Relaxed structures from a DFT study of gaseous Se(OMe)2; name: dimethoxoselenium

They can include metastable forms and fragments. An ion may have rearranged or come apart. Learned potentials proposed many of the starting structures.

The neutral form of Se(OMe)2 (2 C, 6 H, 2 O and 1 Se atoms, singlet), relaxed in ωB97X-D3(BJ):
11
pbc="F F F"
Se -0.132 -0.408 1.538
C 0.433 1.964 0.366
O 0.998 0.709 0.748
H 0.018 2.487 1.233
H 1.247 2.552 -0.063
H -0.351 1.825 -0.383
C -0.403 -1.87 -0.722
O -1.073 -0.942 0.133
H -1.111 -2.134 -1.509
H 0.485 -1.415 -1.169
H -0.111 -2.769 -0.172

The cation of Se(OMe)2 (2 C, 6 H, 2 O and 1 Se atoms, charge +1, doublet), relaxed in ωB97X-D3(BJ):
11
pbc="F F F"
Se 0.883 -0.619 1.083
C 0.366 2.044 0.463
O 1.058 1.05 1.292
H -0.71 1.917 0.569
H 0.696 2.993 0.877
H 0.68 1.932 -0.574
C -0.613 -1.954 -0.763
O -0.191 -0.643 -0.249
H -1.253 -1.714 -1.608
H 0.258 -2.52 -1.094
H -1.175 -2.485 0.004

The anion of Se(OMe)2 (2 C, 6 H, 2 O and 1 Se atoms, charge -1, doublet), relaxed in ωB97X-D3(BJ):
11
pbc="F F F"
Se 0.86 0.193 -0.818
C -1.313 -1.538 -1.52
O -0.294 -0.795 -2.102
H -1.019 -1.956 -0.542
H -2.228 -0.941 -1.352
H -1.593 -2.38 -2.177
C 1.103 1.478 1.732
O 1.577 1.565 0.43
H 1.837 1.909 2.435
H 0.157 2.031 1.875
H 0.913 0.435 2.039
